Relaxed surfaces of Pd5Ge (C2/m)

Miller indices refer to the conventional cell with roughly a = 5.5 Å, b = 7.7 Å, c = 8.5 Å, beta = 98.0°. A slab's termination, or an adsorbate's site, needn't be the most stable one. Unless it was free, the lattice is the bulk crystal's, which may come from another functional.

A (023) slab with S added as an adsorbate (16 Ge, 80 Pd and 1 S atoms), relaxed in r2SCAN with the first 48 atoms held:
97
Lattice="11.071 0 0 1.5744 14.3074 0 0 0 21.6371" pbc="T T F"
Pd 5.635 5.195 6.008
Pd 11.17 5.195 6.008
Pd 3.315 0.14 6.12
Pd 8.85 0.14 6.12
Pd 3.5 7.092 6.123
Pd 9.035 7.092 6.123
Pd 6.316 11.901 6.112
Pd 11.851 11.901 6.112
Ge 1.696 2.185 6.224
Ge 7.232 2.185 6.224
Pd 4.989 9.454 6.178
Pd 10.525 9.454 6.178
Pd 2.224 9.567 6.176
Pd 7.759 9.567 6.176
Pd 3.585 11.946 6.216
Pd 9.12 11.946 6.216
Pd 2.135 14.277 6.214
Pd 7.67 14.277 6.214
Pd 4.84 2.462 6.303
Pd 10.375 2.462 6.303
Pd 2.859 4.357 6.448
Pd 8.394 4.357 6.448
Ge 0.958 7.427 6.367
Ge 6.494 7.427 6.367
Ge 6.117 13.352 8.079
Ge 11.653 13.352 8.079
Pd 2.951 1.98 8.274
Pd 8.486 1.98 8.274
Pd 0.776 3.845 8.293
Pd 6.311 3.845 8.293
Pd 2.168 6.287 8.374
Pd 7.704 6.287 8.374
Pd 4.96 6.372 8.387
Pd 10.496 6.372 8.387
Pd 3.564 8.715 8.431
Pd 9.099 8.715 8.431
Pd 6.347 8.762 8.493
Pd 11.883 8.762 8.493
Pd 4.952 11.131 8.498
Pd 10.488 11.131 8.498
Pd 2.169 11.233 8.466
Pd 7.704 11.233 8.466
Pd 3.704 13.625 8.514
Pd 9.239 13.625 8.514
Pd 5.644 1.185 8.737
Pd 11.18 1.185 8.737
Ge 3.852 4.195 8.712
Ge 9.388 4.195 8.712
Ge 3.264 10.111 10.427
Ge 8.807 10.122 10.43
Pd 1.477 13.128 10.398
Pd 7.018 13.128 10.4
Pd 3.438 0.69 10.638
Pd 8.952 0.689 10.629
Pd 2.166 3.176 10.637
Pd 7.702 3.19 10.643
Pd 4.952 3.078 10.681
Pd 10.488 3.084 10.673
Pd 0.766 5.553 10.66
Pd 3.549 5.584 10.717
Pd 6.289 5.559 10.662
Pd 9.078 5.604 10.703
Pd 10.47 8.027 10.75
Pd 2.148 7.936 10.769
Pd 4.94 8.037 10.752
Pd 7.676 7.951 10.752
Pd 6.341 10.477 10.842
Pd 11.88 10.467 10.841
Pd 4.165 12.329 10.866
Pd 9.718 12.335 10.863
Ge 1.008 0.956 11.062
Ge 6.538 0.962 11.054
Pd 9.811 9.947 12.698
Pd 4.256 9.953 12.694
Ge 6.184 6.942 12.762
Ge 11.63 6.957 12.763
Pd 2.27 11.844 12.833
Pd 7.853 11.853 12.837
Pd 4.999 0.006 12.926
Pd 10.526 0.027 12.926
Pd 3.528 2.286 12.947
Pd 9.082 2.371 12.922
Pd 7.674 4.868 12.949
Ge 5.456 12.095 12.899
Ge 10.952 12.12 12.93
Pd 0.765 2.403 13.04
Pd 6.389 2.378 13.044
Pd 4.96 4.743 13.006
Pd 10.41 4.777 12.952
Pd 2.066 4.889 12.985
Pd 3.66 7.239 13.027
Pd 9.116 7.248 13.025
Pd 3.81 14.13 13.014
Pd 9.353 14.175 13.025
Pd 1.5 9.143 13.145
Pd 7.025 9.174 13.143
S 3.454 3.919 14.485

A (023) slab with S added as an adsorbate (16 Ge, 80 Pd and 1 S atoms), relaxed in r2SCAN with the first 48 atoms held:
97
Lattice="11.071 0 0 1.5744 14.3074 0 0 0 21.6371" pbc="T T F"
Pd 5.635 5.195 6.008
Pd 11.17 5.195 6.008
Pd 3.315 0.14 6.12
Pd 8.85 0.14 6.12
Pd 3.5 7.092 6.123
Pd 9.035 7.092 6.123
Pd 6.316 11.901 6.112
Pd 11.851 11.901 6.112
Ge 1.696 2.185 6.224
Ge 7.232 2.185 6.224
Pd 4.989 9.454 6.178
Pd 10.525 9.454 6.178
Pd 2.224 9.567 6.176
Pd 7.759 9.567 6.176
Pd 3.585 11.946 6.216
Pd 9.12 11.946 6.216
Pd 2.135 14.277 6.214
Pd 7.67 14.277 6.214
Pd 4.84 2.462 6.303
Pd 10.375 2.462 6.303
Pd 2.859 4.357 6.448
Pd 8.394 4.357 6.448
Ge 0.958 7.427 6.367
Ge 6.494 7.427 6.367
Ge 6.117 13.352 8.079
Ge 11.653 13.352 8.079
Pd 2.951 1.98 8.274
Pd 8.486 1.98 8.274
Pd 0.776 3.845 8.293
Pd 6.311 3.845 8.293
Pd 2.168 6.287 8.374
Pd 7.704 6.287 8.374
Pd 4.96 6.372 8.387
Pd 10.496 6.372 8.387
Pd 3.564 8.715 8.431
Pd 9.099 8.715 8.431
Pd 6.347 8.762 8.493
Pd 11.883 8.762 8.493
Pd 4.952 11.131 8.498
Pd 10.488 11.131 8.498
Pd 2.169 11.233 8.466
Pd 7.704 11.233 8.466
Pd 3.704 13.625 8.514
Pd 9.239 13.625 8.514
Pd 5.644 1.185 8.737
Pd 11.18 1.185 8.737
Ge 3.852 4.195 8.712
Ge 9.388 4.195 8.712
Ge 3.263 10.11 10.425
Ge 8.807 10.117 10.436
Pd 1.484 13.129 10.394
Pd 7.024 13.118 10.394
Pd 3.449 0.679 10.616
Pd 8.959 0.689 10.623
Pd 7.718 3.182 10.645
Pd 4.959 3.077 10.68
Pd 10.509 3.063 10.722
Pd 2.175 3.172 10.651
Pd 6.296 5.548 10.658
Pd 0.774 5.551 10.658
Pd 3.556 5.592 10.72
Pd 9.087 5.594 10.705
Pd 7.674 7.942 10.748
Pd 10.461 8.028 10.745
Pd 2.145 7.935 10.768
Pd 4.942 8.037 10.753
Pd 6.345 10.473 10.841
Pd 11.882 10.469 10.843
Pd 4.166 12.325 10.866
Pd 9.719 12.332 10.861
Ge 6.551 0.952 11.044
Ge 1.026 0.961 11.061
Pd 9.824 9.945 12.703
Pd 4.26 9.973 12.692
Ge 6.16 6.897 12.777
Ge 11.593 6.987 12.753
Pd 7.857 11.838 12.836
Pd 2.268 11.863 12.835
Pd 5.022 0.003 12.909
Pd 10.541 0.07 12.894
Pd 9.062 2.388 12.947
Ge 5.462 12.105 12.898
Ge 10.953 12.14 12.926
Pd 3.586 2.301 12.962
Pd 6.361 2.397 13.019
Pd 4.894 4.749 13.008
Pd 10.396 4.799 12.978
Pd 7.649 4.857 12.966
Pd 2.106 5.006 12.998
Pd 9.086 7.247 13.02
Pd 3.663 7.271 13.024
Pd 3.827 14.137 13.007
Pd 9.366 14.174 13.025
Pd 6.999 9.144 13.134
Pd 1.52 9.151 13.149
Pd 0.768 2.447 13.152
S 2.39 3.367 14.517

A (023) slab (16 Ge and 80 Pd atoms), relaxed in HSE06+D4 with the first 48 atoms held:
96
Lattice="11.071 0 0 1.5744 14.3074 0 0 0 21.6371" pbc="T T F"
Pd 5.635 5.195 6.008
Pd 11.17 5.195 6.008
Pd 3.315 0.14 6.12
Pd 8.85 0.14 6.12
Pd 3.5 7.092 6.123
Pd 9.035 7.092 6.123
Pd 6.316 11.901 6.112
Pd 11.851 11.901 6.112
Ge 1.696 2.185 6.224
Ge 7.232 2.185 6.224
Pd 4.989 9.454 6.178
Pd 10.525 9.454 6.178
Pd 2.224 9.567 6.176
Pd 7.759 9.567 6.176
Pd 3.585 11.946 6.216
Pd 9.12 11.946 6.216
Pd 2.135 14.277 6.214
Pd 7.67 14.277 6.214
Pd 4.84 2.462 6.303
Pd 10.375 2.462 6.303
Pd 2.859 4.357 6.448
Pd 8.394 4.357 6.448
Ge 0.958 7.427 6.367
Ge 6.494 7.427 6.367
Ge 6.117 13.352 8.079
Ge 11.653 13.352 8.079
Pd 2.951 1.98 8.274
Pd 8.486 1.98 8.274
Pd 0.776 3.845 8.293
Pd 6.311 3.845 8.293
Pd 2.168 6.287 8.374
Pd 7.704 6.287 8.374
Pd 4.96 6.372 8.387
Pd 10.496 6.372 8.387
Pd 3.564 8.715 8.431
Pd 9.099 8.715 8.431
Pd 6.347 8.762 8.493
Pd 11.883 8.762 8.493
Pd 4.952 11.131 8.498
Pd 10.488 11.131 8.498
Pd 2.169 11.233 8.466
Pd 7.704 11.233 8.466
Pd 3.704 13.625 8.514
Pd 9.239 13.625 8.514
Pd 5.644 1.185 8.737
Pd 11.18 1.185 8.737
Ge 3.852 4.195 8.712
Ge 9.388 4.195 8.712
Ge 3.229 10.074 10.389
Ge 8.764 10.074 10.389
Pd 6.964 13.117 10.377
Pd 12.499 13.117 10.377
Pd 3.401 0.669 10.591
Pd 8.937 0.669 10.591
Pd 4.928 3.061 10.628
Pd 10.464 3.061 10.628
Pd 2.148 3.161 10.607
Pd 7.683 3.161 10.607
Pd 0.754 5.524 10.602
Pd 6.29 5.524 10.602
Pd 3.54 5.576 10.677
Pd 9.075 5.576 10.677
Pd 2.146 7.919 10.73
Pd 7.681 7.919 10.73
Pd 4.938 8.016 10.723
Pd 10.473 8.016 10.723
Pd 6.324 10.458 10.811
Pd 11.859 10.458 10.811
Pd 4.073 12.305 10.787
Pd 9.608 12.305 10.787
Ge 1.01 0.945 11.015
Ge 6.546 0.945 11.015
Ge 6.14 6.854 12.65
Ge 11.675 6.854 12.65
Pd 4.263 9.973 12.62
Pd 9.799 9.973 12.62
Ge 5.454 12.153 12.696
Ge 10.99 12.153 12.696
Pd 2.271 11.82 12.803
Pd 7.807 11.82 12.803
Pd 4.991 0.027 12.879
Pd 10.526 0.027 12.879
Pd 3.521 2.351 12.873
Pd 9.057 2.351 12.873
Pd 4.884 4.735 12.92
Pd 10.42 4.735 12.92
Pd 2.106 4.882 12.924
Pd 7.641 4.882 12.924
Pd 0.796 2.399 12.957
Pd 6.331 2.399 12.957
Pd 3.651 7.227 12.987
Pd 9.186 7.227 12.987
Pd 3.808 14.135 12.959
Pd 9.344 14.135 12.959
Pd 1.434 9.068 13.099
Pd 6.97 9.068 13.099

A (023) slab with S added as an adsorbate (16 Ge, 80 Pd and 1 S atoms), relaxed in HSE06+D4 with the first 48 atoms held:
97
Lattice="11.071 0 0 1.5744 14.3074 0 0 0 21.6371" pbc="T T F"
Pd 5.635 5.195 6.008
Pd 11.17 5.195 6.008
Pd 3.315 0.14 6.12
Pd 8.85 0.14 6.12
Pd 3.5 7.092 6.123
Pd 9.035 7.092 6.123
Pd 6.316 11.901 6.112
Pd 11.851 11.901 6.112
Ge 1.696 2.185 6.224
Ge 7.232 2.185 6.224
Pd 4.989 9.454 6.178
Pd 10.525 9.454 6.178
Pd 2.224 9.567 6.176
Pd 7.759 9.567 6.176
Pd 3.585 11.946 6.216
Pd 9.12 11.946 6.216
Pd 2.135 14.277 6.214
Pd 7.67 14.277 6.214
Pd 4.84 2.462 6.303
Pd 10.375 2.462 6.303
Pd 2.859 4.357 6.448
Pd 8.394 4.357 6.448
Ge 0.958 7.427 6.367
Ge 6.494 7.427 6.367
Ge 6.117 13.352 8.079
Ge 11.653 13.352 8.079
Pd 2.951 1.98 8.274
Pd 8.486 1.98 8.274
Pd 0.776 3.845 8.293
Pd 6.311 3.845 8.293
Pd 2.168 6.287 8.374
Pd 7.704 6.287 8.374
Pd 4.96 6.372 8.387
Pd 10.496 6.372 8.387
Pd 3.564 8.715 8.431
Pd 9.099 8.715 8.431
Pd 6.347 8.762 8.493
Pd 11.883 8.762 8.493
Pd 4.952 11.131 8.498
Pd 10.488 11.131 8.498
Pd 2.169 11.233 8.466
Pd 7.704 11.233 8.466
Pd 3.704 13.625 8.514
Pd 9.239 13.625 8.514
Pd 5.644 1.185 8.737
Pd 11.18 1.185 8.737
Ge 3.852 4.195 8.712
Ge 9.388 4.195 8.712
Ge 3.225 10.07 10.389
Ge 8.767 10.077 10.391
Pd 6.973 13.119 10.381
Pd 12.504 13.116 10.382
Pd 3.422 0.67 10.598
Pd 8.943 0.669 10.596
Pd 2.144 3.15 10.593
Pd 4.937 3.055 10.631
Pd 10.464 3.063 10.628
Pd 7.686 3.163 10.612
Pd 0.752 5.526 10.61
Pd 6.286 5.531 10.612
Pd 3.543 5.567 10.67
Pd 9.072 5.577 10.673
Pd 2.142 7.913 10.748
Pd 7.672 7.925 10.731
Pd 4.934 8.02 10.72
Pd 10.461 8.011 10.715
Pd 6.319 10.461 10.808
Pd 11.855 10.453 10.811
Pd 4.078 12.3 10.791
Pd 9.625 12.302 10.79
Ge 1.009 0.937 11.02
Ge 6.548 0.946 11.012
Ge 6.174 6.901 12.641
Ge 11.62 6.916 12.639
Pd 4.251 9.953 12.622
Pd 9.795 9.956 12.627
Ge 5.471 12.107 12.692
Ge 10.983 12.124 12.716
Pd 2.263 11.805 12.801
Pd 7.83 11.821 12.804
Pd 10.522 0.001 12.879
Pd 3.512 2.27 12.871
Pd 9.072 2.348 12.87
Pd 4.953 4.711 12.928
Pd 10.417 4.765 12.902
Pd 2.066 4.86 12.898
Pd 7.657 4.875 12.902
Pd 6.57 14.295 12.878
Pd 0.767 2.376 12.969
Pd 6.372 2.351 12.978
Pd 3.684 7.201 13.001
Pd 9.143 7.237 12.994
Pd 3.806 14.095 12.952
Pd 9.349 14.131 12.955
Pd 1.453 9.084 13.108
Pd 6.973 9.114 13.105
S 3.444 3.897 14.351
